Relaxed structures from a DFT study of interstitial W in Al5W (P6322)

They can include metastable forms and reference structures, such as a clean host or a free molecule. Learned potentials proposed many of the starting structures, and made any amorphous part.

A periodic cell (Al180W37), relaxed in r2SCAN:
217
Lattice="7.3038 -12.6506 0 -7.3038 -12.6506 0 0 0 -17.6674" pbc="T T T"
Al 3.226 -16.847 -17.652
Al 5.672 -15.428 -17.652
Al 3.251 -11.226 -17.662
Al 0.822 -9.859 -17.653
Al 3.221 -8.439 -17.656
Al 0.826 -7.013 -17.651
Al 0.815 -23.876 -17.645
Al -1.605 -22.499 -17.637
Al 0.8 -21.076 -17.641
Al -1.614 -19.678 -17.63
Al 3.25 -19.663 -17.645
Al -4.07 -15.453 -17.64
Al -1.683 -14.069 -17.594
Al -4.101 -12.654 -17.648
Al 0.804 -12.632 -17.632
Al 5.652 -12.646 -17.646
Al -1.617 -11.235 -17.647
Al -4.045 -9.868 -17.645
Al -1.648 -8.443 -17.649
Al -1.622 -5.66 -17.633
Al 3.257 -5.646 -17.646
Al 0.748 -4.217 -17.626
Al 0.805 -1.426 -17.643
W -2.436 -18.265 -15.453
W 2.421 -18.264 -15.464
Al 2.417 -15.454 -15.463
Al 2.43 -7.027 -15.451
W -0.003 -22.479 -15.445
Al 2.433 -21.083 -15.443
Al 0 -19.661 -15.448
Al -0.007 -16.861 -15.432
Al 4.857 -16.865 -15.441
Al -2.442 -15.477 -15.44
W -4.874 -14.061 -15.446
W -0.009 -14.061 -15.45
W 4.852 -14.056 -15.45
Al -2.447 -12.639 -15.427
Al 2.433 -12.647 -15.45
Al 7.294 -12.647 -15.446
Al -4.877 -11.244 -15.444
Al -0.006 -11.241 -15.446
Al 4.86 -11.24 -15.446
W -2.437 -9.838 -15.441
W 2.428 -9.834 -15.445
Al -0.007 -8.434 -15.446
Al 4.86 -8.429 -15.44
Al -2.444 -7.032 -15.444
W -0.013 -5.626 -15.44
Al 2.42 -4.221 -15.439
Al -0.016 -2.806 -15.44
Al 1.607 -22.507 -13.241
Al -0.793 -21.078 -13.242
Al 1.604 -19.657 -13.246
Al -0.832 -18.29 -13.239
Al 4.038 -18.289 -13.247
Al -3.235 -16.868 -13.238
Al 1.641 -16.864 -13.248
Al -0.834 -15.438 -13.242
Al 4.035 -15.436 -13.242
Al -3.269 -14.076 -13.239
Al 1.605 -14.074 -13.247
Al 6.469 -14.071 -13.237
Al -5.67 -12.648 -13.242
Al -0.797 -12.646 -13.241
Al 4.075 -12.644 -13.242
Al -3.265 -11.221 -13.235
Al 1.605 -11.221 -13.245
Al 6.475 -11.219 -13.242
Al -0.826 -9.854 -13.239
Al 4.04 -9.853 -13.241
Al -3.23 -8.433 -13.238
Al 1.636 -8.424 -13.247
Al -0.833 -7.01 -13.24
Al 4.04 -7.004 -13.242
Al 1.601 -5.642 -13.242
Al -0.798 -4.215 -13.239
Al 1.6 -2.788 -13.239
Al 2.427 -12.644 -11.055
Al -0.002 -22.486 -11.037
Al -2.437 -21.071 -11.04
Al 2.43 -21.085 -11.043
W -0.007 -19.673 -11.033
Al -2.443 -18.266 -11.026
Al 2.428 -18.274 -11.047
Al -0.007 -16.866 -11.045
Al 4.866 -16.861 -11.043
W -2.446 -15.46 -11.039
W 2.421 -15.46 -11.037
Al -0.012 -14.06 -11.042
Al 4.861 -14.053 -11.026
Al -4.886 -14.045 -11.04
Al -2.446 -12.651 -11.038
Al 7.289 -12.644 -11.032
W -4.879 -11.244 -11.03
W -0.004 -11.242 -11.035
W 4.867 -11.236 -11.034
Al -2.438 -9.839 -11.036
Al 2.423 -9.817 -11.05
Al -0.006 -8.428 -11.037
W -2.441 -7.025 -11.034
W 2.428 -7.018 -11.033
Al -0.009 -5.622 -11.036
Al 2.42 -4.222 -11.049
W -0.012 -2.809 -11.028
Al 3.224 -16.889 -8.852
Al -4.105 -15.434 -8.867
Al 0.748 -12.664 -8.86
Al 3.276 -11.147 -8.891
Al 0.814 -23.874 -8.822
Al -1.594 -22.482 -8.836
Al 0.797 -21.083 -8.834
Al -1.613 -19.633 -8.815
Al -4.045 -18.273 -8.813
Al 0.835 -18.305 -8.847
Al -1.662 -16.856 -8.831
Al 0.814 -15.43 -8.835
Al 5.668 -15.434 -8.813
Al -1.616 -14.073 -8.835
Al 3.246 -14.093 -8.834
Al -4.088 -12.654 -8.824
Al 5.63 -12.652 -8.807
Al -1.623 -11.228 -8.83
Al -4.044 -9.867 -8.836
Al 0.814 -9.857 -8.83
Al -1.639 -8.442 -8.834
Al 3.223 -8.4 -8.832
Al -4.043 -7.027 -8.841
Al 0.822 -7.013 -8.827
Al -1.621 -5.651 -8.835
Al 0.762 -4.22 -8.835
Al 0.797 -1.417 -8.821
Al 2.44 -12.484 -6.849
Al 0.036 -16.892 -6.687
Al -2.561 -15.414 -6.723
W 0.013 -22.471 -6.616
Al -2.423 -21.05 -6.627
Al 0.022 -19.692 -6.62
W 2.451 -18.318 -6.635
Al 2.423 -15.57 -6.641
W -4.904 -14.052 -6.617
W 0.022 -14.07 -6.573
Al -2.427 -12.653 -6.603
Al 7.283 -12.637 -6.61
Al -4.867 -11.255 -6.62
Al -0.016 -11.25 -6.612
Al 4.892 -11.177 -6.628
W -2.428 -9.85 -6.622
W 2.441 -9.796 -6.639
Al -4.845 -8.461 -6.645
Al 0.003 -8.443 -6.627
Al -2.431 -7.058 -6.625
Al 2.428 -7.013 -6.611
W -0.019 -5.639 -6.632
Al -2.431 -4.259 -6.633
Al 2.369 -4.215 -6.635
Al -0.033 -2.815 -6.617
W -2.42 -18.206 -6.538
W 4.778 -14.057 -6.537
Al 2.478 -13.814 -4.768
Al -1.418 -16.014 -4.612
Al -0.694 -23.818 -4.379
Al -0.776 -21.124 -4.381
Al 1.649 -19.773 -4.419
Al -0.79 -18.468 -4.38
Al 1.795 -17.123 -4.394
Al -3.28 -14.109 -4.412
Al -5.646 -12.653 -4.405
Al -0.773 -12.689 -4.379
Al 4.393 -12.441 -4.379
Al -3.241 -11.249 -4.409
Al 1.634 -11.231 -4.449
Al -5.643 -9.868 -4.41
Al -0.815 -9.89 -4.408
Al 4.057 -9.814 -4.402
Al -3.207 -8.474 -4.404
Al 1.634 -8.46 -4.405
Al -0.837 -7.064 -4.411
Al 4.035 -7.067 -4.413
Al -3.201 -5.717 -4.407
Al 1.501 -5.713 -4.407
Al -0.769 -4.261 -4.404
Al 1.578 -2.791 -4.393
Al -0.774 -1.433 -4.41
Al -3.581 -17.057 -4.325
Al 4.217 -15.594 -4.35
Al 0.592 -14.967 -4.15
W -0.052 -16.817 -2.373
W 2.466 -15.434 -2.264
Al 2.438 -12.636 -2.27
Al 0.02 -22.479 -2.173
Al -2.427 -21.086 -2.171
W 0.007 -19.718 -2.174
Al -2.44 -18.295 -2.187
Al 2.45 -18.311 -2.178
W -2.517 -15.472 -2.19
Al -4.901 -14.06 -2.193
Al 4.865 -14.034 -2.204
Al 7.302 -12.651 -2.175
Al -2.488 -12.645 -2.195
W -4.875 -11.251 -2.196
W 0.003 -11.235 -2.191
W 4.908 -11.205 -2.16
Al -2.428 -9.853 -2.192
Al 2.441 -9.839 -2.198
Al -4.851 -8.463 -2.171
Al 0 -8.444 -2.187
W -2.433 -7.048 -2.185
W 2.442 -7.013 -2.209
Al -0.024 -5.645 -2.181
W -0.03 -2.808 -2.19
Al -2.422 -4.255 -2.145
Al 2.343 -4.214 -2.11
Al -0.113 -13.941 -2.043
Al 0.811 -18.268 -0.032
Al -1.648 -16.872 -0.018
Al 0.81 -15.447 -0.035
Al 3.242 -14.058 -0.018

A periodic cell (Al180W37), relaxed in r2SCAN:
217
Lattice="7.3038 -12.6506 0 -7.3038 -12.6506 0 0 0 -17.6674" pbc="T T T"
Al 0.721 -12.673 -17.638
Al -2.536 -15.216 -15.81
Al 2.461 -12.554 -15.586
W 0.015 -22.487 -15.496
Al -2.414 -21.064 -15.508
Al 0.029 -19.7 -15.495
W 2.467 -18.303 -15.489
Al 0.125 -16.901 -15.537
Al -4.866 -16.819 -15.471
Al 2.447 -15.488 -15.507
W -4.943 -14.033 -15.492
W 4.836 -14.049 -15.459
Al -2.343 -12.61 -15.532
Al 7.29 -12.639 -15.497
Al -4.844 -11.265 -15.501
Al 4.891 -11.207 -15.494
W -2.422 -9.824 -15.475
W 2.456 -9.797 -15.479
Al -4.85 -8.453 -15.504
Al 0.011 -8.421 -15.488
Al -2.43 -7.035 -15.495
Al 2.435 -6.985 -15.482
W -0.014 -5.613 -15.5
Al -2.437 -4.225 -15.504
Al -0.019 -2.8 -15.496
W -2.419 -18.204 -15.415
Al 0.022 -11.228 -15.444
W 0.092 -14.071 -15.315
Al -1.604 -16.134 -13.828
Al -3.235 -14.095 -13.357
Al 2.078 -13.889 -13.44
Al -0.765 -23.86 -13.268
Al -0.765 -21.133 -13.271
Al 1.654 -19.722 -13.275
Al -0.76 -18.456 -13.257
Al 1.801 -17.011 -13.286
Al 4.149 -15.486 -13.254
Al -5.645 -12.646 -13.278
Al 4.219 -12.545 -13.269
Al -3.238 -11.25 -13.29
Al 1.632 -11.201 -13.279
Al -5.658 -9.874 -13.286
Al -0.82 -9.854 -13.263
Al 4.066 -9.845 -13.269
Al -3.22 -8.453 -13.271
Al 1.637 -8.437 -13.271
Al 4.051 -7.112 -13.299
Al -0.852 -7.04 -13.283
Al -3.199 -5.683 -13.281
Al 1.464 -5.698 -13.279
Al -0.793 -4.211 -13.281
Al 1.6 -2.786 -13.267
Al -0.792 -1.413 -13.28
Al -0.751 -12.657 -13.218
Al -3.603 -17.182 -13.069
Al 0.168 -15.161 -12.778
W -2.403 -15.479 -11.152
Al 0.021 -22.49 -11.057
Al 2.459 -18.307 -11.053
W 2.379 -15.439 -11.133
Al -4.854 -14.052 -11.083
Al 4.86 -14.033 -11.067
Al -2.463 -12.652 -11.097
Al -7.298 -12.648 -11.062
Al 2.456 -12.595 -11.076
W -4.865 -11.243 -11.065
Al -2.43 -9.84 -11.061
Al 2.447 -9.806 -11.056
Al -4.857 -8.453 -11.051
Al 0.004 -8.41 -11.059
W -2.432 -7.029 -11.055
W 2.449 -6.987 -11.089
Al -0.038 -5.614 -11.056
W -0.022 -2.8 -11.061
Al -2.413 -21.085 -11.049
W 0.018 -19.7 -11.05
Al -2.407 -18.303 -11.031
Al -0.004 -16.97 -10.994
Al 4.857 -16.868 -11.048
W 0.014 -11.182 -11.04
W 4.892 -11.215 -11.046
Al 2.34 -4.186 -10.948
Al -0.01 -13.822 -10.828
Al 0.816 -23.877 -8.856
Al -1.662 -16.851 -8.86
Al 3.202 -16.845 -8.87
Al -4.035 -15.424 -8.867
Al 0.808 -15.422 -8.851
Al 5.668 -15.422 -8.857
Al -6.483 -14.063 -8.866
Al 3.235 -14.057 -8.87
Al -4.087 -12.638 -8.861
Al 5.652 -12.643 -8.856
Al -1.616 -11.223 -8.854
Al -4.045 -9.855 -8.853
Al -1.642 -8.431 -8.855
Al 3.227 -8.412 -8.855
Al 0.82 -6.989 -8.858
Al -1.604 -22.497 -8.847
Al 0.799 -21.09 -8.846
Al -1.605 -19.663 -8.836
Al 0.828 -18.311 -8.832
Al -1.651 -14.075 -8.826
Al 0.825 -12.558 -8.768
Al 3.265 -11.202 -8.849
Al 0.823 -9.818 -8.844
Al -4.046 -7.015 -8.847
Al -1.637 -5.639 -8.843
Al 3.256 -5.638 -8.847
Al 0.741 -4.196 -8.827
W -2.444 -18.267 -6.652
W 2.431 -18.264 -6.654
Al -2.445 -15.461 -6.66
Al 2.425 -15.449 -6.662
W -4.882 -14.045 -6.66
Al -2.444 -12.633 -6.653
Al 7.283 -12.642 -6.655
Al -4.885 -11.232 -6.661
Al 2.424 -7.02 -6.65
Al 2.418 -4.204 -6.651
W -0.01 -22.481 -6.648
Al 2.43 -21.076 -6.643
Al -0.008 -19.675 -6.642
Al -0.009 -16.863 -6.648
Al 4.852 -16.855 -6.646
W -0.011 -14.043 -6.639
W 4.854 -14.043 -6.648
Al 2.442 -12.638 -6.623
Al -0.02 -11.219 -6.623
Al 4.861 -11.234 -6.642
W -2.444 -9.828 -6.646
W 2.425 -9.83 -6.643
Al -0.011 -8.417 -6.641
Al 4.857 -8.43 -6.64
Al -2.441 -7.021 -6.644
W -0.016 -5.611 -6.649
Al -0.022 -2.791 -6.647
Al -3.244 -16.876 -4.463
Al 1.642 -16.863 -4.457
Al -0.828 -15.434 -4.47
Al -3.288 -14.07 -4.481
Al 1.615 -14.071 -4.451
Al -5.7 -12.628 -4.466
Al -3.295 -11.191 -4.464
Al 1.596 -2.786 -4.454
Al 1.586 -22.484 -4.446
Al -0.809 -21.073 -4.438
Al 1.602 -19.648 -4.445
Al -0.841 -18.28 -4.442
Al 4.041 -18.283 -4.443
Al 4.037 -15.437 -4.441
Al 6.459 -14.064 -4.44
Al -0.803 -12.654 -4.443
Al 4.065 -12.642 -4.429
Al 1.595 -11.219 -4.425
Al 6.465 -11.212 -4.44
Al -0.838 -9.847 -4.423
Al 4.027 -9.848 -4.433
Al -3.238 -8.421 -4.44
Al 1.631 -8.425 -4.439
Al -0.833 -7.004 -4.436
Al 4.032 -7.006 -4.441
Al 1.592 -5.643 -4.449
Al -0.803 -4.209 -4.442
Al 0 -16.87 -2.266
W -2.456 -15.442 -2.314
Al 0.031 -14.063 -2.257
Al -4.934 -14.02 -2.284
Al -2.519 -12.577 -2.316
W -4.916 -11.219 -2.259
Al 2.408 -4.224 -2.264
Al -0.021 -22.475 -2.237
Al 2.421 -21.075 -2.239
W -0.013 -19.672 -2.238
Al -2.445 -18.253 -2.225
Al 2.431 -18.27 -2.241
Al 4.86 -16.861 -2.234
W 2.418 -15.462 -2.239
Al 4.844 -14.051 -2.228
Al 2.41 -12.645 -2.217
Al 7.264 -12.63 -2.238
W -0.026 -11.266 -2.203
W 4.844 -11.232 -2.232
Al -2.457 -9.828 -2.231
Al 2.413 -9.822 -2.228
Al -0.004 -8.43 -2.223
Al 4.855 -8.411 -2.23
W -2.439 -7.031 -2.232
W 2.423 -7.016 -2.232
Al -0.012 -5.619 -2.235
W -0.023 -2.805 -2.239
W -1.668 -13.992 -0.291
Al 0.828 -18.274 -0.05
Al -4.13 -15.4 -0.131
Al -4.062 -12.668 -0.075
Al 0.818 -23.877 -0.035
Al -1.607 -22.489 -0.037
Al 0.792 -21.078 -0.037
Al -1.611 -19.617 -0.013
Al -4.038 -18.245 -0.018
Al 3.204 -16.869 -0.04
Al -1.641 -16.795 -0.034
Al 0.707 -15.379 -0.018
Al 5.669 -15.434 -0.023
Al 3.216 -14.081 -0.024
Al 5.629 -12.646 -0.024
Al -1.622 -11.217 -0.013
Al 3.257 -11.179 -0.043
Al -4.054 -9.865 -0.034
Al 0.812 -9.861 -0.006
Al -1.641 -8.431 -0.021
Al 3.218 -8.403 -0.025
Al -4.047 -7.015 -0.036
Al 0.824 -6.995 -0.025
Al -1.629 -5.637 -0.032
Al 0.766 -4.207 -0.032
Al 0.797 -1.4 -0.04

A periodic cell (Al180W37), relaxed in r2SCAN:
217
Lattice="7.3038 -12.6506 0 -7.3038 -12.6506 0 0 0 -17.6674" pbc="T T T"
Al 0.814 -23.868 -17.657
Al 0.781 -21.08 -17.666
Al 5.681 -15.433 -17.662
Al -4.083 -12.643 -17.661
Al 5.65 -12.64 -17.661
Al -4.053 -9.852 -17.663
Al 5.682 -9.847 -17.664
Al 3.217 -8.426 -17.664
Al 3.253 -5.637 -17.664
Al 0.783 -4.209 -17.663
Al 0.817 -1.415 -17.656
W -0.018 -22.487 -15.452
Al 2.421 -21.088 -15.469
Al -0.011 -19.682 -15.468
W -2.442 -18.268 -15.461
W 2.424 -18.271 -15.463
Al -0.005 -16.862 -15.478
Al 4.858 -16.866 -15.467
Al 2.432 -15.455 -15.471
Al -2.434 -15.438 -15.476
W -4.88 -14.053 -15.456
W -0.004 -14.044 -15.463
W 4.852 -14.043 -15.456
Al -2.45 -12.645 -15.464
Al 2.416 -12.638 -15.483
Al 7.286 -12.645 -15.456
Al -4.885 -11.244 -15.455
Al -0.018 -11.235 -15.475
Al 4.856 -11.228 -15.465
W -2.449 -9.835 -15.461
W 2.418 -9.829 -15.455
Al -0.009 -8.425 -15.471
Al 4.854 -8.42 -15.458
Al -2.453 -7.021 -15.468
Al 2.423 -7.019 -15.451
W -0.011 -5.612 -15.46
Al 2.426 -4.206 -15.476
Al -0.024 -2.803 -15.456
Al 1.584 -22.517 -13.254
Al 1.601 -19.683 -13.267
Al -0.811 -18.314 -13.276
Al 4.025 -18.287 -13.254
Al 1.646 -16.881 -13.276
Al -3.157 -16.846 -13.313
Al -0.805 -15.427 -13.269
Al 4.053 -15.434 -13.259
Al 1.608 -14.073 -13.276
Al -0.825 -12.645 -13.266
Al 4.042 -12.61 -13.281
Al -3.283 -11.233 -13.257
Al 1.565 -11.188 -13.275
Al -0.862 -9.84 -13.268
Al 4.024 -9.832 -13.252
Al -3.258 -8.439 -13.268
Al -0.859 -7.013 -13.278
Al 1.578 -5.641 -13.255
Al 1.562 -2.765 -13.276
Al -0.813 -21.091 -13.249
Al -3.282 -14.069 -13.25
Al 6.46 -14.068 -13.242
Al -5.689 -12.645 -13.244
Al 6.463 -11.233 -13.243
Al 1.622 -8.406 -13.243
Al 4.019 -6.989 -13.234
Al -0.806 -4.207 -13.246
Al -4.729 -16.794 -11.265
Al 2.404 -21.118 -11.065
Al -2.384 -18.273 -11.053
Al 2.412 -18.31 -11.054
Al 0.009 -16.896 -11.095
W 2.434 -15.487 -11.076
W -2.388 -15.445 -11.054
Al -0.006 -14.024 -11.058
Al 4.778 -13.935 -11.107
Al -2.47 -12.65 -11.053
Al 2.345 -12.547 -11.099
W -0.075 -11.207 -11.08
W 4.845 -11.201 -11.056
Al -2.491 -9.852 -11.056
Al -0.049 -8.443 -11.065
W -2.475 -7.067 -11.06
Al -0.103 -5.667 -11.065
Al -0.032 -22.505 -11.037
W -0.004 -19.7 -11.049
Al -4.912 -14.044 -11.03
Al 7.254 -12.673 -10.991
W -4.907 -11.256 -11.04
Al 2.398 -9.807 -11.044
Al 4.859 -8.419 -11.034
W 2.387 -6.96 -10.97
Al -2.446 -4.258 -11.025
W -0.026 -2.838 -10.982
Al 1.408 -4.778 -9.18
Al -4.054 -15.455 -8.867
Al 0.667 -15.51 -8.853
Al 4.893 -15.13 -8.918
W 2.74 -13.994 -8.937
Al 0.649 -12.573 -8.875
Al 0.792 -23.906 -8.818
Al 0.794 -21.136 -8.838
Al -1.515 -19.739 -8.804
Al 3.172 -19.738 -8.839
Al -3.756 -18.466 -8.797
Al 0.783 -18.327 -8.831
Al -1.642 -16.875 -8.828
Al 3.056 -16.926 -8.836
Al -1.674 -14.059 -8.827
Al -4.12 -12.669 -8.831
Al 5.524 -12.627 -8.785
Al 3.201 -11.251 -8.813
Al -1.683 -11.244 -8.842
Al -4.09 -9.889 -8.827
Al 0.782 -9.885 -8.831
Al 5.666 -9.887 -8.818
Al -1.688 -8.536 -8.84
Al 3.23 -8.498 -8.827
Al 0.782 -7.212 -8.783
Al -1.789 -5.91 -8.809
Al 0.752 -1.466 -8.778
Al -0.578 -3.792 -8.535
Al -4.864 -16.865 -6.687
Al 2.479 -15.429 -6.684
W 0.028 -14.045 -6.664
W 0 -5.607 -6.697
W -0.002 -22.481 -6.616
Al 0.025 -19.682 -6.601
W -2.383 -18.279 -6.59
W 2.444 -18.28 -6.624
Al 0.022 -16.875 -6.593
Al 4.859 -16.855 -6.625
Al -2.428 -15.466 -6.624
W -4.849 -14.053 -6.61
Al -2.44 -12.655 -6.61
Al 2.467 -12.612 -6.646
Al 7.282 -12.613 -6.603
Al -4.879 -11.259 -6.612
Al -0.005 -11.236 -6.619
Al 4.854 -11.217 -6.593
W -2.45 -9.86 -6.614
W 2.42 -9.802 -6.604
Al -4.884 -8.457 -6.598
Al -0.032 -8.452 -6.576
Al 4.867 -8.429 -6.594
Al -2.465 -7.08 -6.591
Al 2.441 -7.014 -6.62
W 4.916 -14.012 -6.516
Al 0.072 -2.682 -6.445
Al 1.604 -22.51 -4.399
Al -0.791 -21.076 -4.402
Al -3.26 -19.651 -4.405
Al 1.624 -19.654 -4.402
Al -0.81 -18.286 -4.398
Al -3.225 -16.861 -4.42
Al 1.664 -16.85 -4.423
Al -5.648 -15.444 -4.371
Al -0.809 -15.432 -4.425
Al 4.052 -15.436 -4.405
Al -3.25 -14.073 -4.409
Al 1.636 -14.063 -4.432
Al -0.786 -12.654 -4.42
Al -5.665 -12.649 -4.398
Al 4.066 -12.628 -4.398
Al -3.264 -11.233 -4.407
Al 1.606 -11.219 -4.418
Al 6.474 -11.221 -4.4
Al -0.834 -9.862 -4.401
Al 4.037 -9.837 -4.395
Al -3.231 -8.444 -4.394
Al 1.64 -8.417 -4.404
Al -0.819 -6.986 -4.415
Al -3.252 -5.637 -4.411
Al 1.614 -5.625 -4.433
Al -0.786 -4.201 -4.413
Al 6.476 -14.035 -4.338
Al 0.006 -25.282 -2.185
Al -0.005 -22.481 -2.198
Al -2.439 -21.074 -2.2
Al 2.43 -21.078 -2.196
W -0.001 -19.669 -2.204
Al -2.436 -18.263 -2.204
Al 2.435 -18.261 -2.207
Al 0.004 -16.857 -2.208
Al 4.873 -16.858 -2.205
W -2.433 -15.458 -2.21
W 2.436 -15.453 -2.21
Al -4.867 -14.044 -2.193
Al 0.004 -14.05 -2.218
Al 4.858 -14.047 -2.185
Al -2.434 -12.645 -2.207
Al 2.426 -12.64 -2.217
W -4.866 -11.235 -2.195
W -0.007 -11.234 -2.207
W 4.863 -11.234 -2.198
Al -2.438 -9.835 -2.201
Al 2.425 -9.829 -2.201
Al -0.009 -8.422 -2.202
W -2.436 -7.022 -2.204
W 2.432 -7.019 -2.201
Al 0.004 -5.612 -2.213
Al 2.437 -4.221 -2.198
W 0.004 -2.805 -2.184
Al -1.62 -19.652 0
Al 3.247 -19.652 -0.002
Al 0.818 -18.286 -0.003
Al -1.649 -16.86 -0.004
Al 3.219 -16.861 -0.005
Al -4.052 -15.435 -0.002
Al 0.82 -15.433 -0.008
Al -1.612 -14.064 -0.011
Al 3.247 -14.065 -0.001
Al 0.782 -12.642 -0.01
Al -1.622 -11.22 -0.003
Al 3.245 -11.216 -0.002
Al 0.815 -9.847 -0.003
Al -1.653 -8.425 0
Al 0.816 -7 0.001
Al -1.617 -5.632 -0.003
